Relaxed structures: Pca21 ZrO2(100) on R-3m NaN3(01-12)

3 cells of ZrO2(100) on 4 of NaN3(01-12), with [011] along [2-1-10]; the film is strained by +1.9% and −1.0% in the plane and −0.1% along its normal. The learned potential PET-MAD placed the film on the substrate, for up to three pairs of terminations. DFT then relaxed up to 6 Å on each side of the interface, with the rest of the substrate held and the rest of the film rigid, and the same atoms of each slab alone.

The interface (84 N, 28 Na, 84 O and 42 Zr atoms), relaxed in r2SCAN+rVV10:
238
Lattice="-7.1029 0 0 -3.5514 -10.9642 0 0 0 51.2" pbc="T T F"
N -8.893 -8.604 6.88
N -5.342 -8.604 6.88
N -5.342 -3.121 6.88
N -1.79 -3.121 6.88
N -8.888 -9.732 7.172
N -5.337 -9.732 7.172
Na -7.113 -7.015 7.215
Na -3.562 -7.015 7.215
N -5.337 -4.25 7.172
N -1.785 -4.25 7.172
Na -7.113 -1.533 7.215
Na -3.562 -1.533 7.215
N -8.884 -10.873 7.467
N -5.333 -10.873 7.467
N -5.333 -5.391 7.467
N -1.782 -5.391 7.467
N -7.114 -7.394 9.655
N -3.562 -7.394 9.655
N -7.114 -1.912 9.655
N -3.562 -1.912 9.655
N -7.107 -8.499 10.039
N -3.556 -8.499 10.039
Na -8.883 -5.755 9.99
Na -5.331 -5.755 9.99
N -7.107 -3.017 10.039
N -3.556 -3.017 10.039
Na -5.331 -0.273 9.99
Na -1.78 -0.273 9.99
N -7.1 -9.605 10.426
N -3.549 -9.605 10.426
N -7.1 -4.123 10.426
N -3.549 -4.123 10.426
N -8.879 -6.249 12.431
N -5.327 -6.249 12.431
N -5.327 -0.767 12.431
N -1.776 -0.767 12.431
Na -7.103 -10.084 12.872
Na -3.551 -10.084 12.872
N -8.879 -7.342 12.872
N -5.327 -7.342 12.872
Na -7.103 -4.601 12.872
Na -3.551 -4.601 12.872
N -5.327 -1.86 12.872
N -1.776 -1.86 12.872
N -8.879 -8.436 13.313
N -5.327 -8.436 13.313
N -5.327 -2.954 13.313
N -1.776 -2.954 13.313
N -7.103 -10.581 15.283
N -3.551 -10.581 15.283
N -7.103 -5.099 15.283
N -3.551 -5.099 15.283
Na -8.879 -8.933 15.724
Na -5.327 -8.933 15.724
N -7.103 -6.192 15.724
N -3.551 -6.192 15.724
Na -5.327 -3.451 15.724
Na -1.776 -3.451 15.724
N -7.103 -0.71 15.724
N -3.551 -0.71 15.724
N -7.103 -7.286 16.165
N -3.551 -7.286 16.165
N -7.103 -1.803 16.165
N -3.551 -1.803 16.165
N -8.879 -9.431 18.136
N -5.327 -9.431 18.136
N -5.327 -3.948 18.136
N -1.776 -3.948 18.136
N -8.879 -10.524 18.577
N -5.327 -10.524 18.577
Na -7.103 -7.783 18.577
Na -3.551 -7.783 18.577
N -5.327 -5.042 18.577
N -1.776 -5.042 18.577
Na -7.103 -2.301 18.577
Na -3.552 -2.301 18.577
N -8.879 -6.135 19.018
N -5.327 -6.135 19.018
N -5.327 -0.653 19.018
N -1.776 -0.653 19.018
N -7.112 -8.351 20.989
N -3.546 -8.322 20.961
N -7.102 -2.784 20.992
N -3.538 -2.807 21.01
Na -8.875 -6.664 21.399
Na -5.329 -6.665 21.399
N -7.108 -3.885 21.398
N -3.537 -3.903 21.43
N -7.098 -9.387 21.542
N -3.543 -9.365 21.495
Na -5.31 -1.129 21.48
Na -1.773 -1.113 21.478
N -7.115 -4.986 21.803
N -3.535 -4.999 21.85
N -3.541 -10.41 22.031
N -7.082 -10.422 22.096
N -5.304 -7.373 23.674
N -8.854 -7.154 23.781
N -5.363 -1.761 23.826
N -1.741 -1.63 23.86
Na -7.194 -5.391 24.217
N -5.338 -2.88 24.184
N -8.812 -8.177 24.347
Na -3.478 -5.479 24.304
N -1.774 -2.723 24.29
Na -7.025 -0.133 24.406
N -5.311 -3.983 24.566
Na -3.624 -0.282 24.6
N -5.395 -7.748 24.768
N -1.811 -3.791 24.767
N -8.765 -9.205 24.911
N -5.492 -8.06 25.899
O -3.657 -10.134 26.437
O -7.174 -5.902 26.408
O -3.62 -2.202 26.422
O -3.505 -6.132 26.534
O -7.079 -2.343 26.597
O -7.06 -10.275 26.678
Zr -8.966 -9.821 27.308
Zr -5.439 -6.17 27.388
Zr -1.875 -2.424 27.377
Zr -5.339 -9.746 27.548
Zr -8.879 -6.085 27.545
Zr -5.324 -2.446 27.544
O -8.496 -8.028 28.064
O -5.004 -4.367 28.162
O -1.529 -0.702 28.308
O -1.763 -4.182 28.453
O -5.319 -0.55 28.501
O -5.294 -7.839 28.578
O -3.51 -9.66 28.967
O -7.093 -6.038 28.991
O -3.546 -2.401 29.008
O -3.132 -6.24 29.306
O -6.718 -2.572 29.33
O -6.718 -9.845 29.352
Zr -3.569 -4.234 29.93
Zr -7.111 -0.556 29.923
Zr -7.129 -7.879 29.951
Zr -3.673 -7.996 30.226
Zr -7.192 -4.331 30.214
Zr -3.615 -0.68 30.201
O -8.826 -8.529 30.803
O -5.259 -4.899 30.805
O -1.698 -1.228 30.847
O -1.952 -4.415 31.228
O -5.495 -0.753 31.237
O -5.523 -8.066 31.271
O -3.736 -9.895 31.537
O -7.285 -6.242 31.552
O -3.733 -2.605 31.552
O -7.021 -10.417 32.012
O -3.469 -6.763 32.012
O -7.021 -3.108 32.012
Zr -8.992 -9.812 32.568
Zr -5.441 -6.158 32.568
Zr -1.889 -2.503 32.568
Zr -5.334 -9.68 32.886
Zr -8.886 -6.026 32.886
Zr -5.334 -2.371 32.886
O -8.321 -8.074 33.422
O -4.77 -4.419 33.422
O -1.218 -0.764 33.422
O -5.264 -7.801 33.935
O -1.713 -4.146 33.935
O -5.264 -0.491 33.935
O -3.489 -9.627 34.14
O -7.04 -5.973 34.14
O -3.489 -2.318 34.14
O -6.545 -9.901 34.654
O -2.993 -6.247 34.654
O -6.545 -2.592 34.654
Zr -7.11 -7.853 35.189
Zr -3.559 -4.199 35.189
Zr -7.11 -0.544 35.189
Zr -3.665 -7.985 35.509
Zr -7.216 -4.33 35.509
Zr -3.665 -0.675 35.509
O -8.796 -8.589 36.064
O -5.244 -4.934 36.064
O -1.693 -1.279 36.064
O -5.517 -8.071 36.575
O -1.966 -4.416 36.575
O -5.517 -0.761 36.575
O -3.74 -9.898 36.768
O -7.292 -6.243 36.768
O -3.74 -2.588 36.768
O -7.021 -10.417 37.279
O -3.469 -6.763 37.279
O -7.021 -3.108 37.279
Zr -8.992 -9.812 37.836
Zr -5.441 -6.158 37.836
Zr -1.889 -2.503 37.836
Zr -5.334 -9.68 38.153
Zr -8.886 -6.026 38.153
Zr -5.334 -2.371 38.153
O -8.321 -8.074 38.689
O -4.77 -4.419 38.689
O -1.218 -0.764 38.689
O -5.253 -7.814 39.145
O -1.702 -4.159 39.145
O -5.253 -0.504 39.145
O -3.49 -9.645 39.482
O -7.041 -5.991 39.482
O -3.49 -2.336 39.482
O -6.598 -9.88 39.895
O -3.046 -6.225 39.895
O -6.598 -2.57 39.895
Zr -7.1 -7.886 40.478
Zr -3.548 -4.231 40.478
Zr -7.1 -0.577 40.478
Zr -3.643 -7.966 40.76
Zr -7.194 -4.311 40.76
Zr -3.643 -0.657 40.76
O -8.816 -8.423 41.39
O -5.264 -4.769 41.39
O -1.713 -1.114 41.39
O -5.455 -8.017 41.72
O -1.903 -4.362 41.72
O -5.455 -0.708 41.72
O -3.687 -9.837 42.257
O -7.239 -6.182 42.257
O -3.687 -2.527 42.257
O -7.062 -10.154 42.512
O -3.51 -6.499 42.512
O -7.062 -2.845 42.512
Zr -8.924 -9.809 43.213
Zr -5.372 -6.154 43.213
Zr -1.821 -2.499 43.213
Zr -5.358 -9.702 43.393
Zr -8.91 -6.047 43.393
Zr -5.358 -2.393 43.393
O -8.827 -8.011 44.114
O -5.276 -4.356 44.114
O -1.725 -0.702 44.114
O -5.414 -7.924 44.308
O -1.863 -4.269 44.308
O -5.414 -0.614 44.308

The strained slab of Pca21 ZrO2(100) alone (84 O and 42 Zr atoms), relaxed in r2SCAN+rVV10:
126
Lattice="-7.1029 0 0 -3.5514 -10.9642 0 0 0 32" pbc="T T F"
O -3.585 -9.726 7.056
O -7.137 -6.071 7.056
O -3.588 -2.416 7.056
O -7.088 -9.857 7.217
O -3.537 -6.203 7.217
O -7.09 -2.549 7.217
Zr -8.961 -9.777 8.025
Zr -5.409 -6.122 8.025
Zr -1.861 -2.467 8.024
Zr -5.321 -9.768 8.143
Zr -8.873 -6.113 8.143
Zr -5.324 -2.458 8.144
O -8.601 -7.997 8.85
O -5.05 -4.342 8.85
O -1.498 -0.688 8.85
O -5.329 -7.881 9.083
O -1.778 -4.226 9.083
O -5.33 -0.571 9.083
O -3.531 -9.697 9.648
O -7.082 -6.042 9.647
O -3.53 -2.387 9.647
O -6.77 -9.874 9.948
O -3.218 -6.219 9.949
O -6.769 -2.564 9.949
Zr -7.122 -7.886 10.573
Zr -3.57 -4.231 10.573
Zr -7.122 -0.576 10.573
Zr -3.633 -7.995 10.847
Zr -7.184 -4.34 10.847
Zr -3.633 -0.685 10.847
O -8.813 -8.524 11.469
O -5.262 -4.869 11.469
O -1.711 -1.215 11.469
O -5.497 -8.068 11.865
O -1.946 -4.413 11.865
O -5.497 -0.758 11.865
O -3.726 -9.906 12.198
O -7.278 -6.251 12.198
O -3.726 -2.596 12.198
O -7.016 -10.416 12.652
O -3.464 -6.762 12.652
O -7.016 -3.107 12.652
Zr -8.987 -9.812 13.209
Zr -5.436 -6.157 13.209
Zr -1.885 -2.502 13.209
Zr -5.33 -9.68 13.526
Zr -8.881 -6.025 13.526
Zr -5.33 -2.37 13.526
O -8.316 -8.073 14.062
O -4.765 -4.418 14.062
O -1.214 -0.764 14.062
O -5.26 -7.8 14.576
O -1.708 -4.145 14.576
O -5.26 -0.49 14.576
O -3.485 -9.627 14.78
O -7.036 -5.972 14.78
O -3.485 -2.317 14.78
O -6.54 -9.9 15.295
O -2.989 -6.246 15.295
O -6.54 -2.591 15.295
Zr -7.105 -7.853 15.83
Zr -3.554 -4.198 15.83
Zr -7.105 -0.543 15.83
Zr -3.66 -7.984 16.149
Zr -7.212 -4.329 16.149
Zr -3.66 -0.675 16.149
O -8.791 -8.588 16.704
O -5.239 -4.933 16.704
O -1.688 -1.278 16.704
O -5.513 -8.07 17.215
O -1.961 -4.415 17.215
O -5.513 -0.761 17.215
O -3.736 -9.897 17.408
O -7.287 -6.242 17.408
O -3.736 -2.587 17.408
O -7.016 -10.416 17.92
O -3.464 -6.762 17.92
O -7.016 -3.107 17.92
Zr -8.987 -9.812 18.476
Zr -5.436 -6.157 18.476
Zr -1.885 -2.502 18.476
Zr -5.33 -9.68 18.793
Zr -8.881 -6.025 18.793
Zr -5.33 -2.37 18.793
O -8.316 -8.073 19.329
O -4.765 -4.418 19.329
O -1.214 -0.764 19.329
O -5.248 -7.813 19.785
O -1.697 -4.158 19.785
O -5.248 -0.503 19.785
O -3.485 -9.645 20.122
O -7.037 -5.99 20.122
O -3.485 -2.335 20.122
O -6.593 -9.879 20.536
O -3.042 -6.224 20.536
O -6.593 -2.569 20.536
Zr -7.095 -7.885 21.119
Zr -3.543 -4.231 21.119
Zr -7.095 -0.576 21.119
Zr -3.638 -7.965 21.4
Zr -7.19 -4.311 21.4
Zr -3.638 -0.656 21.4
O -8.811 -8.422 22.03
O -5.26 -4.768 22.03
O -1.708 -1.113 22.03
O -5.45 -8.016 22.36
O -1.899 -4.362 22.36
O -5.45 -0.707 22.36
O -3.683 -9.836 22.898
O -7.234 -6.181 22.898
O -3.683 -2.526 22.898
O -7.057 -10.153 23.152
O -3.506 -6.499 23.152
O -7.057 -2.844 23.152
Zr -8.919 -9.808 23.853
Zr -5.368 -6.153 23.853
Zr -1.816 -2.498 23.853
Zr -5.354 -9.701 24.033
Zr -8.905 -6.046 24.033
Zr -5.354 -2.392 24.033
O -8.823 -8.01 24.754
O -5.271 -4.356 24.754
O -1.72 -0.701 24.754
O -5.41 -7.923 24.948
O -1.858 -4.268 24.948
O -5.41 -0.614 24.948
